Relaxed crystal structures

La2Al4O9 (Pbam), relaxed in HSE06:
{"group": "Pbam", "cell": {"a": 7.622, "b": 8.412, "c": 5.666}, "sites": [["La", "4g", 0.1511, 0.3223, 0], ["Al", "4e", 0, 0, 0.2589], ["Al", "4h", 0.1415, 0.6609, 0.5], ["O", "2d", 0, 0.5, 0.5], ["O", "4g", 0.1541, 0.0498, 0], ["O", "4h", 0.1484, 0.0721, 0.5], ["O", "8i", 0.1017, 0.781, 0.2497]]}

La9Al5S21 (R3), relaxed in HSE06:
{"group": "R3", "cell": {"a": 17.567, "c": 18.363}, "sites": [["La", "9b", 0.0251, 0.8284, 0.0103], ["La", "9b", 0.031, 0.8255, 0.3333], ["La", "9b", 0.0346, 0.8306, 0.6716], ["La", "9b", 0.159, 0.4624, 0.4976], ["La", "9b", 0.1642, 0.4662, 0.1749], ["La", "9b", 0.1611, 0.464, 0.843], ["Al", "3a", 0, 0, 0.2329], ["Al", "3a", 0, 0, 0.4144], ["Al", "3a", 0, 0, 0.7303], ["Al", "3a", 0, 0, 0.9117], ["Al", "9b", -0.0018, 0.6696, 0.8646], ["Al", "9b", 0.0034, 0.3301, 0.0313], ["S", "9b", -0.0004, 0.3328, 0.9105], ["S", "9b", 0.0009, 0.6693, 0.7438], ["S", "9b", 0.0128, 0.4571, 0.4119], ["S", "9b", 0.017, 0.8934, 0.4767], ["S", "9b", 0.0163, 0.8996, 0.8159], ["S", "9b", 0.0229, 0.4642, 0.7496], ["S", "9b", 0.0192, 0.8919, 0.1674], ["S", "9b", 0.027, 0.4583, 0.0781], ["S", "9b", 0.1169, 0.0172, 0.3193], ["S", "9b", 0.1219, 0.0136, 0.9744], ["S", "9b", 0.1227, 0.7765, 0.9152], ["S", "9b", 0.1303, 0.775, 0.5788], ["S", "9b", 0.1285, 0.021, 0.6646], ["S", "9b", 0.1259, 0.7659, 0.2458]]}

La9Al5Se21 (R3), relaxed in HSE06:
{"group": "R3", "cell": {"a": 18.227, "c": 19.35}, "sites": [["La", "9b", 0.0198, 0.8249, 0], ["La", "9b", 0.0265, 0.823, 0.3214], ["La", "9b", 0.0308, 0.8288, 0.661], ["La", "9b", 0.1562, 0.4644, 0.4861], ["La", "9b", 0.1591, 0.4664, 0.8319], ["La", "9b", 0.1614, 0.4676, 0.1646], ["Al", "3a", 0, 0, 0.2206], ["Al", "3a", 0, 0, 0.4043], ["Al", "3a", 0, 0, 0.7183], ["Al", "3a", 0, 0, 0.902], ["Al", "9b", 0.0034, 0.3402, 0.6883], ["Al", "9b", 0.0049, 0.6689, 0.5216], ["Se", "9b", -0.0001, 0.3326, 0.8998], ["Se", "9b", 0.002, 0.6667, 0.3997], ["Se", "9b", 0.0093, 0.4591, 0.4013], ["Se", "9b", 0.0146, 0.8892, 0.4649], ["Se", "9b", 0.0138, 0.8954, 0.8034], ["Se", "9b", 0.0165, 0.8876, 0.1539], ["Se", "9b", 0.0203, 0.4662, 0.7394], ["Se", "9b", 0.0248, 0.4602, 0.068], ["Se", "9b", 0.1185, 0.0147, 0.3063], ["Se", "9b", 0.1233, 0.0107, 0.963], ["Se", "9b", 0.1239, 0.7811, 0.9049], ["Se", "9b", 0.1283, 0.7703, 0.2358], ["Se", "9b", 0.1305, 0.0187, 0.6519], ["Se", "9b", 0.1325, 0.78, 0.5683]]}

La3AlS6 (Cmc21), relaxed in HSE06:
{"group": "Cmc2_1", "cell": {"a": 11.16, "b": 13.924, "c": 6.708}, "sites": [["La", "4a", 0, 0.1039, 0], ["La", "8b", 0.1861, 0.398, 0.0692], ["Al", "4a", 0, 0.304, 0.617], ["S", "4a", 0, 0.2859, 0.2823], ["S", "4a", 0, 0.456, 0.7454], ["S", "8b", 0.1587, 0.2388, 0.7752], ["S", "8b", 0.1605, 0.0205, 0.2859]]}

La9Al5S21 (P63), relaxed in HSE06:
{"group": "P6_3", "cell": {"a": 10.18, "c": 18.197}, "sites": [["La", "6c", 0.231, 0.8603, 0.0103], ["La", "6c", 0.2369, 0.8609, 0.3371], ["La", "6c", 0.2352, 0.8615, 0.6755], ["Al", "2a", 0, 0, 0.2347], ["Al", "2a", 0, 0, 0.4193], ["Al", "2b", "1/3", "2/3", 0.2005], ["Al", "2b", "1/3", "2/3", 0.5324], ["Al", "2b", "1/3", "2/3", 0.8699], ["S", "2b", "1/3", "2/3", 0.0793], ["S", "2b", "1/3", "2/3", 0.4108], ["S", "2b", "1/3", "2/3", 0.7474], ["S", "6c", 0.217, 0.1352, 0.3231], ["S", "6c", 0.2299, 0.1403, 0.9824], ["S", "6c", 0.2333, 0.1482, 0.669], ["S", "6c", 0.4828, 0.8991, 0.248], ["S", "6c", 0.4819, 0.897, 0.5826], ["S", "6c", 0.4795, 0.8981, 0.9179]]}
